Relaxed structures from a DFT study of these cases:
- butyl(dimethylamino)dimethylsilane adsorbed on bare Cu(111)
- the reaction SiMe2(nBu)(NMe2) → C8H20NSi* + H* (by C-H scission; SiMe2(nBu)(NMe2) = butyl(dimethylamino)dimethylsilane) on bare Cu(111)
- the reaction SiMe2(nBu)(NMe2) → SiMe2(nBu)* + NMe2* (SiMe2(nBu)(NMe2) = butyl(dimethylamino)dimethylsilane) on bare Cu(111)

They can include metastable forms and reference structures, such as a clean host or a free molecule. Learned potentials proposed many of the starting structures, and made any amorphous part.

A molecule (C8H21NSi), relaxed in r2SCAN+rVV10:
31
C8H21NSi
Si 0.352 0.746 -1.036
C 1.678 0.912 -2.353
H 1.417 0.357 -3.258
H 1.826 1.957 -2.639
H 2.639 0.529 -2
C -1.255 1.427 -1.706
H -1.138 2.426 -2.13
H -2.027 1.476 -0.935
H -1.624 0.78 -2.506
C -1.951 -3.146 1.942
C -0.963 -2.863 0.818
C -0.826 -1.375 0.511
C 0.164 -1.073 -0.615
H -2.948 -2.777 1.688
H -1.643 -2.651 2.866
H -2.034 -4.214 2.148
H -1.274 -3.389 -0.091
H 0.022 -3.265 1.079
H -0.521 -0.846 1.421
H -1.813 -0.972 0.254
H 1.145 -1.501 -0.373
H -0.15 -1.586 -1.533
C 1.819 1.133 1.266
N 0.739 1.6 0.422
C 0.551 3.032 0.532
H 1.924 0.049 1.194
H 1.619 1.378 2.316
H 2.79 1.584 1.004
H -0.296 3.357 -0.072
H 1.437 3.605 0.214
H 0.342 3.31 1.573

A slab (C8Cu108H21NSi), relaxed in r2SCAN+rVV10 with the first 54 atoms held:
139
Lattice="13.0813 0 0 -6.5407 11.3288 0 0 0 30" pbc="T T F"
Cu 2.907 0 6
Cu 7.267 0 6
Cu 11.628 0 6
Cu 0.727 1.259 6
Cu 5.087 1.259 6
Cu 9.448 1.259 6
Cu -1.454 2.518 6
Cu 2.907 2.518 6
Cu 7.267 2.518 6
Cu 0.727 3.776 6
Cu 5.087 3.776 6
Cu 9.448 3.776 6
Cu -1.454 5.035 6
Cu 2.907 5.035 6
Cu 7.267 5.035 6
Cu -3.634 6.294 6
Cu 0.727 6.294 6
Cu 5.087 6.294 6
Cu -1.454 7.552 6
Cu 2.907 7.552 6
Cu 7.267 7.552 6
Cu -3.634 8.811 6
Cu 0.727 8.811 6
Cu 5.087 8.811 6
Cu -5.814 10.07 6
Cu -1.454 10.07 6
Cu 2.907 10.07 6
Cu 1.454 0 8.056
Cu 5.814 0 8.056
Cu 10.174 0 8.056
Cu -0.727 1.259 8.056
Cu 3.634 1.259 8.056
Cu 7.994 1.259 8.056
Cu 1.454 2.518 8.056
Cu 5.814 2.518 8.056
Cu 10.174 2.518 8.056
Cu -0.727 3.776 8.056
Cu 3.634 3.776 8.056
Cu 7.994 3.776 8.056
Cu -2.907 5.035 8.056
Cu 1.454 5.035 8.056
Cu 5.814 5.035 8.056
Cu -0.727 6.294 8.056
Cu 3.634 6.294 8.056
Cu 7.994 6.294 8.056
Cu -2.907 7.552 8.056
Cu 1.454 7.552 8.056
Cu 5.814 7.552 8.056
Cu -5.087 8.811 8.056
Cu -0.727 8.811 8.056
Cu 3.634 8.811 8.056
Cu -2.907 10.07 8.056
Cu 1.454 10.07 8.056
Cu 5.814 10.07 8.056
Cu 4.358 0.001 10.096
Cu 2.182 1.259 10.095
Cu 6.538 1.257 10.097
Cu 10.897 1.255 10.09
Cu 0.001 2.514 10.089
Cu 4.361 2.517 10.099
Cu 8.72 2.514 10.091
Cu -2.169 3.795 10.141
Cu 2.181 3.776 10.09
Cu 6.539 3.773 10.097
Cu -0.026 5.033 10.143
Cu 4.363 5.034 10.096
Cu 8.718 5.032 10.09
Cu -2.17 6.271 10.143
Cu 2.179 6.29 10.096
Cu 6.541 6.295 10.095
Cu 4.362 7.55 10.097
Cu -4.359 7.553 10.09
Cu 0 7.55 10.096
Cu -2.182 8.808 10.092
Cu 2.182 8.808 10.098
Cu 6.543 8.811 10.096
Cu -4.362 10.073 10.095
Cu -0.002 10.071 10.094
Cu 4.36 10.068 10.096
Cu 2.176 11.326 10.096
Cu 6.539 11.326 10.096
Cu 7.266 -0.001 12.138
Cu 0.733 1.247 12.126
Cu 5.085 1.257 12.138
Cu 9.445 1.254 12.13
Cu 2.91 2.511 12.137
Cu 7.259 2.51 12.134
Cu 11.631 2.492 12.103
Cu 0.743 3.76 12.107
Cu 5.086 3.773 12.139
Cu 9.425 3.765 12.107
Cu 2.912 5.027 12.126
Cu 7.257 5.033 12.13
Cu 0.736 6.298 12.124
Cu 5.089 6.289 12.133
Cu 9.424 6.298 12.111
Cu -1.452 7.564 12.118
Cu 2.917 7.552 12.129
Cu 7.262 7.552 12.138
Cu -3.643 8.814 12.12
Cu 0.727 8.82 12.122
Cu 5.093 8.81 12.128
Cu -1.454 10.079 12.124
Cu 2.908 10.075 12.128
Cu 7.267 10.068 12.139
Cu -3.634 11.326 12.136
Cu 5.089 11.321 12.134
Cu -1.459 5.043 12.424
H -1.776 8.197 14.308
H 1.08 6.177 14.355
H 3.068 7.725 14.442
H -1.089 2.759 14.481
H 9.785 3.611 14.456
N -1.568 4.81 14.706
H 0.307 3.811 14.758
H 9.452 5.311 14.816
H 0.761 8.588 14.845
H 2.681 10.196 14.817
C -0.734 3.635 15.038
C 10.114 4.476 15.047
H -3.107 7.55 15.269
C -2.032 7.742 15.275
C 0.81 6.495 15.379
C 2.77 8.122 15.43
H 4.281 9.684 15.351
C 3.211 9.571 15.546
C 1.265 7.943 15.581
Si -1.018 6.234 15.672
H 1.378 5.829 16.042
H -1.836 8.504 16.037
H -0.785 3.39 16.107
H 10.01 4.211 16.108
H 3.293 7.498 16.163
H 2.999 9.973 16.54
H 0.953 8.313 16.567
C -1.282 5.871 17.493
H -0.835 4.931 17.819
H -2.338 5.862 17.77
H -0.806 6.669 18.069

A slab (C8Cu108H21NSi), relaxed in r2SCAN+rVV10 with the first 54 atoms held:
139
Lattice="13.0813 0 0 -6.5407 11.3288 0 0 0 30" pbc="T T F"
Cu 2.907 0 6
Cu 7.267 0 6
Cu 11.628 0 6
Cu 0.727 1.259 6
Cu 5.087 1.259 6
Cu 9.448 1.259 6
Cu -1.454 2.518 6
Cu 2.907 2.518 6
Cu 7.267 2.518 6
Cu 0.727 3.776 6
Cu 5.087 3.776 6
Cu 9.448 3.776 6
Cu -1.454 5.035 6
Cu 2.907 5.035 6
Cu 7.267 5.035 6
Cu -3.634 6.294 6
Cu 0.727 6.294 6
Cu 5.087 6.294 6
Cu -1.454 7.552 6
Cu 2.907 7.552 6
Cu 7.267 7.552 6
Cu -3.634 8.811 6
Cu 0.727 8.811 6
Cu 5.087 8.811 6
Cu -5.814 10.07 6
Cu -1.454 10.07 6
Cu 2.907 10.07 6
Cu 1.454 0 8.056
Cu 5.814 0 8.056
Cu 10.174 0 8.056
Cu -0.727 1.259 8.056
Cu 3.634 1.259 8.056
Cu 7.994 1.259 8.056
Cu 1.454 2.518 8.056
Cu 5.814 2.518 8.056
Cu 10.174 2.518 8.056
Cu -0.727 3.776 8.056
Cu 3.634 3.776 8.056
Cu 7.994 3.776 8.056
Cu -2.907 5.035 8.056
Cu 1.454 5.035 8.056
Cu 5.814 5.035 8.056
Cu -0.727 6.294 8.056
Cu 3.634 6.294 8.056
Cu 7.994 6.294 8.056
Cu -2.907 7.552 8.056
Cu 1.454 7.552 8.056
Cu 5.814 7.552 8.056
Cu -5.087 8.811 8.056
Cu -0.727 8.811 8.056
Cu 3.634 8.811 8.056
Cu -2.907 10.07 8.056
Cu 1.454 10.07 8.056
Cu 5.814 10.07 8.056
Cu 13.079 0 10.099
Cu 2.181 1.256 10.097
Cu 6.536 1.257 10.091
Cu 10.901 1.26 10.095
Cu 0 2.517 10.095
Cu 4.361 2.513 10.09
Cu 8.72 2.514 10.089
Cu -2.179 3.779 10.088
Cu 2.178 3.77 10.095
Cu 6.551 3.795 10.142
Cu 0.004 5.033 10.095
Cu 4.357 5.033 10.091
Cu 8.696 5.034 10.141
Cu -2.179 6.291 10.091
Cu 2.178 6.293 10.095
Cu 6.552 6.271 10.142
Cu -4.361 7.554 10.093
Cu 0 7.551 10.098
Cu 4.361 7.551 10.092
Cu -2.178 8.809 10.096
Cu 2.178 8.813 10.094
Cu 6.539 8.809 10.096
Cu -4.361 10.07 10.098
Cu -0.002 10.068 10.098
Cu 4.357 10.073 10.096
Cu -2.182 11.323 10.095
Cu 2.177 11.327 10.097
Cu 2.909 0.001 12.136
Cu 11.623 0 12.135
Cu 0.727 1.262 12.13
Cu 5.082 1.253 12.128
Cu 9.449 1.25 12.131
Cu -1.449 2.514 12.132
Cu 2.902 2.512 12.137
Cu 7.272 2.492 12.108
Cu 0.724 3.774 12.138
Cu 5.064 3.765 12.111
Cu 9.465 3.757 12.103
Cu -1.449 5.033 12.124
Cu 2.892 5.028 12.121
Cu -3.619 6.307 12.109
Cu 0.723 6.292 12.136
Cu 5.069 6.294 12.114
Cu -1.449 7.553 12.137
Cu 2.894 7.556 12.122
Cu 7.271 7.563 12.122
Cu -3.627 8.816 12.129
Cu 0.724 8.809 12.137
Cu 5.079 8.815 12.124
Cu -5.813 10.078 12.131
Cu -1.454 10.068 12.138
Cu 2.902 10.068 12.137
Cu 0.724 11.319 12.135
Cu 7.255 5.039 12.412
H 4.376 6.456 14.315
H 7.578 7.819 14.359
H 7.571 2.747 14.459
H 9.414 4.23 14.472
H -5.782 10.345 14.511
N 7.399 4.842 14.701
H 5.93 3.311 14.8
H 9.203 5.963 14.759
H 5.362 8.807 14.84
H 5.009 11.319 14.885
C 6.982 3.466 15.042
C 8.833 4.973 15.033
H 4.265 4.917 15.172
C 4.635 5.942 15.25
C 7.165 7.743 15.381
H -0.271 1.04 15.532
C 6.799 10.261 15.491
C 12.336 0.063 15.645
C 6.162 8.881 15.593
Si 6.447 6.039 15.663
H 4.069 6.438 16.045
H 8.027 7.88 16.046
H 7.148 3.246 16.105
H 9.021 4.801 16.102
H -5.482 10.352 16.235
H 11.852 0.031 16.625
H 5.665 8.784 16.567
C 6.61 5.617 17.483
H 6.068 4.707 17.75
H 7.644 5.51 17.815
H 6.169 6.434 18.062

A slab (C8Cu108H21NSi), relaxed in r2SCAN+rVV10 with the first 54 atoms held:
139
Lattice="13.0813 0 0 -6.5407 11.3288 0 0 0 30" pbc="T T F"
Cu 2.907 0 6
Cu 7.267 0 6
Cu 11.628 0 6
Cu 0.727 1.259 6
Cu 5.087 1.259 6
Cu 9.448 1.259 6
Cu -1.454 2.518 6
Cu 2.907 2.518 6
Cu 7.267 2.518 6
Cu 0.727 3.776 6
Cu 5.087 3.776 6
Cu 9.448 3.776 6
Cu -1.454 5.035 6
Cu 2.907 5.035 6
Cu 7.267 5.035 6
Cu -3.634 6.294 6
Cu 0.727 6.294 6
Cu 5.087 6.294 6
Cu -1.454 7.552 6
Cu 2.907 7.552 6
Cu 7.267 7.552 6
Cu -3.634 8.811 6
Cu 0.727 8.811 6
Cu 5.087 8.811 6
Cu -5.814 10.07 6
Cu -1.454 10.07 6
Cu 2.907 10.07 6
Cu 1.454 0 8.056
Cu 5.814 0 8.056
Cu 10.174 0 8.056
Cu -0.727 1.259 8.056
Cu 3.634 1.259 8.056
Cu 7.994 1.259 8.056
Cu 1.454 2.518 8.056
Cu 5.814 2.518 8.056
Cu 10.174 2.518 8.056
Cu -0.727 3.776 8.056
Cu 3.634 3.776 8.056
Cu 7.994 3.776 8.056
Cu -2.907 5.035 8.056
Cu 1.454 5.035 8.056
Cu 5.814 5.035 8.056
Cu -0.727 6.294 8.056
Cu 3.634 6.294 8.056
Cu 7.994 6.294 8.056
Cu -2.907 7.552 8.056
Cu 1.454 7.552 8.056
Cu 5.814 7.552 8.056
Cu -5.087 8.811 8.056
Cu -0.727 8.811 8.056
Cu 3.634 8.811 8.056
Cu -2.907 10.07 8.056
Cu 1.454 10.07 8.056
Cu 5.814 10.07 8.056
Cu 8.721 -0.001 10.098
Cu 2.182 1.259 10.092
Cu 6.539 1.257 10.097
Cu 10.909 1.271 10.134
Cu -0.017 2.516 10.13
Cu 4.363 2.518 10.095
Cu 8.719 2.515 10.096
Cu 2.182 3.774 10.093
Cu 6.539 3.78 10.095
Cu 10.91 3.758 10.132
Cu 0 5.035 10.092
Cu 4.361 5.035 10.096
Cu 8.721 5.035 10.094
Cu -2.185 6.293 10.091
Cu 2.18 6.292 10.097
Cu 6.54 6.294 10.098
Cu 4.358 7.55 10.097
Cu -0.004 7.551 10.095
Cu 8.718 7.554 10.097
Cu -2.183 8.809 10.097
Cu 2.176 8.806 10.095
Cu 6.539 8.809 10.097
Cu -4.358 10.069 10.096
Cu -0.003 10.065 10.095
Cu 4.36 10.069 10.093
Cu -6.539 11.325 10.092
Cu -2.18 11.327 10.097
Cu 0.742 1.245 12.115
Cu 5.08 1.257 12.132
Cu 9.437 1.257 12.13
Cu 2.912 2.514 12.128
Cu 7.256 2.522 12.123
Cu 0.741 3.788 12.112
Cu 5.084 3.777 12.136
Cu 9.433 3.78 12.121
Cu 2.914 5.038 12.132
Cu 7.263 5.037 12.136
Cu -1.455 5.051 12.111
Cu 0.728 6.301 12.129
Cu 5.087 6.292 12.138
Cu 9.443 6.296 12.129
Cu 2.906 7.55 12.14
Cu 7.266 7.549 12.138
Cu -1.456 7.555 12.136
Cu -3.635 8.807 12.138
Cu 0.724 8.807 12.135
Cu 5.086 8.8 12.13
Cu -5.807 10.059 12.126
Cu -1.46 10.065 12.135
Cu 2.906 10.057 12.119
Cu -3.631 11.324 12.137
Cu 0.71 11.318 12.119
Cu 5.092 11.313 12.12
Cu 11.632 2.504 12.321
H 9.125 1.362 14.326
H 0.315 4.104 14.3
H 7.043 0.01 14.542
H 5.374 10.815 14.5
H -1.944 4.744 14.551
H 6.956 2.511 14.828
H 2.854 11.021 14.795
H 0.879 2.53 14.889
N -1.223 2.799 14.938
H 0.406 0.092 15.016
H 9.889 3.577 14.995
C 0.144 3.321 15.056
C 8.995 0.646 15.162
C -2.168 3.891 15.205
C 7.498 0.5 15.419
C 5.925 11.227 15.355
C 6.789 1.822 15.666
H 5.71 1.683 15.757
Si 11.638 1.412 16.05
H 0.332 3.781 16.036
H 5.972 10.442 16.116
H -2.111 4.253 16.244
H 0.797 11.143 16.258
C 9.815 1.119 16.358
H 7.141 2.314 16.575
H 9.386 2.029 16.791
H 9.76 0.364 17.154
H 0.431 1.873 17.642
C -0.658 1.831 17.7
H -1.009 2.786 18.097
H 12.164 1.06 18.431

A slab (C8Cu108H21NSi), relaxed in r2SCAN+rVV10 with the first 54 atoms held:
139
Lattice="13.0813 0 0 -6.5407 11.3288 0 0 0 30" pbc="T T F"
Cu 2.907 0 6
Cu 7.267 0 6
Cu 11.628 0 6
Cu 0.727 1.259 6
Cu 5.087 1.259 6
Cu 9.448 1.259 6
Cu -1.454 2.518 6
Cu 2.907 2.518 6
Cu 7.267 2.518 6
Cu 0.727 3.776 6
Cu 5.087 3.776 6
Cu 9.448 3.776 6
Cu -1.454 5.035 6
Cu 2.907 5.035 6
Cu 7.267 5.035 6
Cu -3.634 6.294 6
Cu 0.727 6.294 6
Cu 5.087 6.294 6
Cu -1.454 7.552 6
Cu 2.907 7.552 6
Cu 7.267 7.552 6
Cu -3.634 8.811 6
Cu 0.727 8.811 6
Cu 5.087 8.811 6
Cu -5.814 10.07 6
Cu -1.454 10.07 6
Cu 2.907 10.07 6
Cu 1.454 0 8.056
Cu 5.814 0 8.056
Cu 10.174 0 8.056
Cu -0.727 1.259 8.056
Cu 3.634 1.259 8.056
Cu 7.994 1.259 8.056
Cu 1.454 2.518 8.056
Cu 5.814 2.518 8.056
Cu 10.174 2.518 8.056
Cu -0.727 3.776 8.056
Cu 3.634 3.776 8.056
Cu 7.994 3.776 8.056
Cu -2.907 5.035 8.056
Cu 1.454 5.035 8.056
Cu 5.814 5.035 8.056
Cu -0.727 6.294 8.056
Cu 3.634 6.294 8.056
Cu 7.994 6.294 8.056
Cu -2.907 7.552 8.056
Cu 1.454 7.552 8.056
Cu 5.814 7.552 8.056
Cu -5.087 8.811 8.056
Cu -0.727 8.811 8.056
Cu 3.634 8.811 8.056
Cu -2.907 10.07 8.056
Cu 1.454 10.07 8.056
Cu 5.814 10.07 8.056
Cu 4.359 0.001 10.097
Cu 2.183 1.258 10.093
Cu 6.54 1.257 10.099
Cu 10.899 1.259 10.099
Cu -0.002 2.516 10.099
Cu 4.362 2.517 10.097
Cu 8.719 2.516 10.093
Cu -2.173 3.789 10.132
Cu 2.18 3.777 10.094
Cu 6.54 3.773 10.096
Cu -0.016 5.034 10.128
Cu 4.364 5.033 10.097
Cu 8.716 5.033 10.09
Cu -2.173 6.278 10.129
Cu 2.181 6.291 10.093
Cu 6.539 6.294 10.098
Cu 4.36 7.549 10.098
Cu -4.362 7.554 10.092
Cu -0.001 7.553 10.093
Cu -2.183 8.812 10.093
Cu 2.18 8.807 10.094
Cu 6.539 8.811 10.098
Cu -4.362 10.072 10.095
Cu -0.002 10.069 10.097
Cu 4.357 10.065 10.095
Cu 2.177 11.324 10.097
Cu 6.539 11.326 10.095
Cu 0.734 1.249 12.121
Cu 5.086 1.257 12.138
Cu 9.435 1.254 12.124
Cu 2.912 2.511 12.129
Cu 7.26 2.514 12.137
Cu 11.626 2.508 12.133
Cu 0.737 3.769 12.121
Cu 5.085 3.774 12.137
Cu 9.431 3.77 12.119
Cu 2.914 5.037 12.126
Cu 7.256 5.032 12.13
Cu 0.74 6.304 12.117
Cu 5.086 6.292 12.138
Cu 9.426 6.295 12.11
Cu -1.454 7.569 12.114
Cu 2.909 7.553 12.139
Cu 7.261 7.552 12.135
Cu -3.64 8.813 12.126
Cu 0.73 8.816 12.131
Cu 5.085 8.804 12.135
Cu -1.455 10.076 12.132
Cu 2.902 10.064 12.132
Cu 7.267 10.065 12.135
Cu -3.634 11.326 12.137
Cu 0.722 11.326 12.138
Cu 5.085 11.31 12.121
Cu -1.444 5.031 12.308
H 11.35 2.294 14.337
H -1.963 7.359 14.314
H 1.27 3.752 14.503
H 9.438 5.723 14.549
H 4.915 11.145 14.554
H 9.255 1.019 14.837
H -0.16 1.682 14.821
H -0.317 7.06 14.901
H 9.818 4.062 15.011
N -1.604 5.377 14.96
H 1.553 5.412 15.023
C -1.369 6.821 15.071
C 11.894 1.82 15.179
C 10.057 5.107 15.215
C 11.26 0.456 15.43
C 1.203 4.432 15.361
C 9.76 0.514 15.67
H 2.789 10.842 15.746
H 1.91 4.071 16.115
Si -0.517 4.488 16.068
H -1.671 7.22 16.051
H 9.76 5.347 16.248
H 5.225 11.298 16.272
C -1.189 2.768 16.375
H 9.511 1.055 16.585
H 10.887 2.858 16.798
H -0.573 2.337 17.176
C -0.471 5.375 17.718
H 0.037 6.339 17.657
H -1.471 5.548 18.123
H 0.073 4.765 18.444

A slab (C8Cu108H21NSi), relaxed in r2SCAN+rVV10 with the first 54 atoms held:
139
Lattice="13.0813 0 0 -6.5407 11.3288 0 0 0 30" pbc="T T F"
Cu 2.907 0 6
Cu 7.267 0 6
Cu 11.628 0 6
Cu 0.727 1.259 6
Cu 5.087 1.259 6
Cu 9.448 1.259 6
Cu -1.454 2.518 6
Cu 2.907 2.518 6
Cu 7.267 2.518 6
Cu 0.727 3.776 6
Cu 5.087 3.776 6
Cu 9.448 3.776 6
Cu -1.454 5.035 6
Cu 2.907 5.035 6
Cu 7.267 5.035 6
Cu -3.634 6.294 6
Cu 0.727 6.294 6
Cu 5.087 6.294 6
Cu -1.454 7.552 6
Cu 2.907 7.552 6
Cu 7.267 7.552 6
Cu -3.634 8.811 6
Cu 0.727 8.811 6
Cu 5.087 8.811 6
Cu -5.814 10.07 6
Cu -1.454 10.07 6
Cu 2.907 10.07 6
Cu 1.454 0 8.056
Cu 5.814 0 8.056
Cu 10.174 0 8.056
Cu -0.727 1.259 8.056
Cu 3.634 1.259 8.056
Cu 7.994 1.259 8.056
Cu 1.454 2.518 8.056
Cu 5.814 2.518 8.056
Cu 10.174 2.518 8.056
Cu -0.727 3.776 8.056
Cu 3.634 3.776 8.056
Cu 7.994 3.776 8.056
Cu -2.907 5.035 8.056
Cu 1.454 5.035 8.056
Cu 5.814 5.035 8.056
Cu -0.727 6.294 8.056
Cu 3.634 6.294 8.056
Cu 7.994 6.294 8.056
Cu -2.907 7.552 8.056
Cu 1.454 7.552 8.056
Cu 5.814 7.552 8.056
Cu -5.087 8.811 8.056
Cu -0.727 8.811 8.056
Cu 3.634 8.811 8.056
Cu -2.907 10.07 8.056
Cu 1.454 10.07 8.056
Cu 5.814 10.07 8.056
Cu -0.001 0 10.091
Cu 4.364 0 10.095
Cu 2.181 1.256 10.091
Cu 6.541 1.259 10.097
Cu 10.902 1.257 10.096
Cu 0.012 2.538 10.144
Cu 4.362 2.519 10.091
Cu 8.719 2.516 10.097
Cu 2.156 3.774 10.141
Cu 6.543 3.777 10.095
Cu 10.899 3.774 10.092
Cu 0.011 5.012 10.14
Cu 4.362 5.031 10.091
Cu 8.719 5.038 10.095
Cu -2.18 6.295 10.091
Cu 2.181 6.293 10.09
Cu 6.541 6.293 10.098
Cu 4.36 7.549 10.098
Cu -0.005 7.551 10.088
Cu 8.72 7.552 10.098
Cu -2.183 8.814 10.095
Cu 2.177 8.808 10.096
Cu 6.537 8.807 10.095
Cu -4.362 10.068 10.096
Cu -0.002 10.068 10.096
Cu 4.358 10.064 10.095
Cu 2.179 11.325 10.098
Cu 0.731 1.241 12.115
Cu 5.091 1.254 12.139
Cu 9.436 1.253 12.128
Cu 2.925 2.5 12.112
Cu 7.262 2.517 12.134
Cu 11.612 2.514 12.122
Cu 5.091 3.773 12.127
Cu 9.436 3.779 12.127
Cu -1.476 5.039 12.108
Cu 2.923 5.049 12.108
Cu 7.265 5.033 12.137
Cu 0.731 6.315 12.103
Cu 5.093 6.295 12.135
Cu 9.441 6.296 12.136
Cu 7.266 7.549 12.137
Cu -1.459 7.556 12.124
Cu 2.909 7.556 12.133
Cu -3.635 8.808 12.136
Cu 0.723 8.814 12.134
Cu 5.086 8.807 12.138
Cu -1.454 10.066 12.138
Cu 2.905 10.062 12.132
Cu 7.266 10.055 12.123
Cu -3.625 11.317 12.122
Cu 0.719 11.325 12.13
Cu 5.084 11.318 12.121
Cu 0.728 3.76 12.417
H 0.927 0.566 14.31
H 11.241 2.67 14.348
H 9.186 1.205 14.478
H 2.573 5.162 14.458
H 0.368 6.037 14.471
N 0.831 3.983 14.703
H 2.887 3.458 14.817
H -1.034 4.998 14.758
H 11.464 0.258 14.86
H 2.918 10.058 14.869
C 2.233 4.3 15.047
C 0.009 5.166 15.033
H 2.304 1.201 15.211
C 1.226 1.031 15.258
C 11.501 2.356 15.376
C 9.483 0.81 15.466
H 1.363 10.646 15.456
C 10.995 0.929 15.595
C 2.442 10.711 15.61
Si 0.255 2.566 15.664
H 1.04 0.288 16.04
H 10.956 3.05 16.029
H 2.338 4.564 16.108
H 0.066 5.416 16.101
H 8.997 1.465 16.198
H 11.304 0.556 16.581
H 2.673 10.309 16.601
C 0.534 2.915 17.485
H 1.592 2.916 17.756
H 0.095 3.857 17.818
H 0.056 2.117 18.06

A slab (C8Cu108H21NSi), relaxed in r2SCAN+rVV10 with the first 54 atoms held:
139
Lattice="13.0813 0 0 -6.5407 11.3288 0 0 0 30" pbc="T T F"
Cu 2.907 0 6
Cu 7.267 0 6
Cu 11.628 0 6
Cu 0.727 1.259 6
Cu 5.087 1.259 6
Cu 9.448 1.259 6
Cu -1.454 2.518 6
Cu 2.907 2.518 6
Cu 7.267 2.518 6
Cu 0.727 3.776 6
Cu 5.087 3.776 6
Cu 9.448 3.776 6
Cu -1.454 5.035 6
Cu 2.907 5.035 6
Cu 7.267 5.035 6
Cu -3.634 6.294 6
Cu 0.727 6.294 6
Cu 5.087 6.294 6
Cu -1.454 7.552 6
Cu 2.907 7.552 6
Cu 7.267 7.552 6
Cu -3.634 8.811 6
Cu 0.727 8.811 6
Cu 5.087 8.811 6
Cu -5.814 10.07 6
Cu -1.454 10.07 6
Cu 2.907 10.07 6
Cu 1.454 0 8.056
Cu 5.814 0 8.056
Cu 10.174 0 8.056
Cu -0.727 1.259 8.056
Cu 3.634 1.259 8.056
Cu 7.994 1.259 8.056
Cu 1.454 2.518 8.056
Cu 5.814 2.518 8.056
Cu 10.174 2.518 8.056
Cu -0.727 3.776 8.056
Cu 3.634 3.776 8.056
Cu 7.994 3.776 8.056
Cu -2.907 5.035 8.056
Cu 1.454 5.035 8.056
Cu 5.814 5.035 8.056
Cu -0.727 6.294 8.056
Cu 3.634 6.294 8.056
Cu 7.994 6.294 8.056
Cu -2.907 7.552 8.056
Cu 1.454 7.552 8.056
Cu 5.814 7.552 8.056
Cu -5.087 8.811 8.056
Cu -0.727 8.811 8.056
Cu 3.634 8.811 8.056
Cu -2.907 10.07 8.056
Cu 1.454 10.07 8.056
Cu 5.814 10.07 8.056
Cu 4.373 0.021 10.143
Cu 2.179 1.256 10.087
Cu 6.515 1.259 10.142
Cu 10.907 1.258 10.095
Cu 0.002 2.519 10.094
Cu 4.373 2.496 10.141
Cu 8.72 2.516 10.091
Cu -2.18 3.776 10.096
Cu 2.181 3.78 10.088
Cu 6.542 3.776 10.095
Cu -0.001 5.035 10.098
Cu 4.358 5.034 10.091
Cu 8.72 5.036 10.096
Cu -2.183 6.291 10.098
Cu 2.178 6.296 10.095
Cu 6.539 6.294 10.097
Cu -0.004 7.548 10.095
Cu 8.719 7.549 10.099
Cu 4.359 7.552 10.098
Cu -2.184 8.81 10.094
Cu 2.182 8.81 10.094
Cu 6.54 8.807 10.098
Cu -4.359 10.065 10.091
Cu -0.003 10.066 10.09
Cu 4.363 10.068 10.096
Cu -6.539 11.325 10.096
Cu 2.178 11.328 10.088
Cu 0.717 1.257 12.125
Cu 9.453 1.254 12.111
Cu -1.452 2.52 12.127
Cu 2.881 2.524 12.099
Cu 7.279 2.526 12.123
Cu 0.721 3.778 12.137
Cu 5.091 3.794 12.11
Cu 9.452 3.782 12.128
Cu -1.455 5.035 12.137
Cu 2.902 5.038 12.124
Cu 7.27 5.039 12.133
Cu 0.725 6.29 12.137
Cu 5.086 6.3 12.135
Cu 9.446 6.293 12.14
Cu -1.457 7.544 12.133
Cu 2.907 7.55 12.138
Cu 7.267 7.55 12.139
Cu -3.636 8.805 12.134
Cu 0.732 8.797 12.117
Cu 5.087 8.808 12.138
Cu -1.457 10.051 12.117
Cu 2.914 10.064 12.128
Cu 7.264 10.062 12.134
Cu -3.654 11.318 12.111
Cu 0.738 11.315 12.105
Cu 5.09 11.322 12.134
Cu 5.093 1.248 12.43
H 0.455 10.033 14.338
H 7.782 2.076 14.426
H 2.782 1.233 14.479
H 3.962 3.283 14.484
H 10.307 2.2 14.572
N 4.879 1.389 14.723
H 11.609 0.065 14.833
H 5.712 3.343 14.754
H 9.097 0.028 14.875
H -2.95 11.033 14.852
C 4.791 2.831 15.041
C 3.581 0.774 15.073
H -1.063 9.643 15.143
C -0.116 10.175 15.262
C 7.772 1.64 15.44
H -0.596 1.437 15.509
C 10.322 1.661 15.533
C 9.053 0.822 15.635
C 11.588 0.824 15.625
Si 6.208 0.645 15.694
H 3.337 0.921 16.133
H 7.766 2.496 16.127
H 4.604 3 16.11
H 0.443 9.681 16.063
H 10.316 2.434 16.309
H 9.038 0.308 16.605
H 11.651 0.3 16.583
C 5.745 0.721 17.51
H 4.926 0.045 17.762
H 5.479 1.723 17.85
H 6.614 0.404 18.093
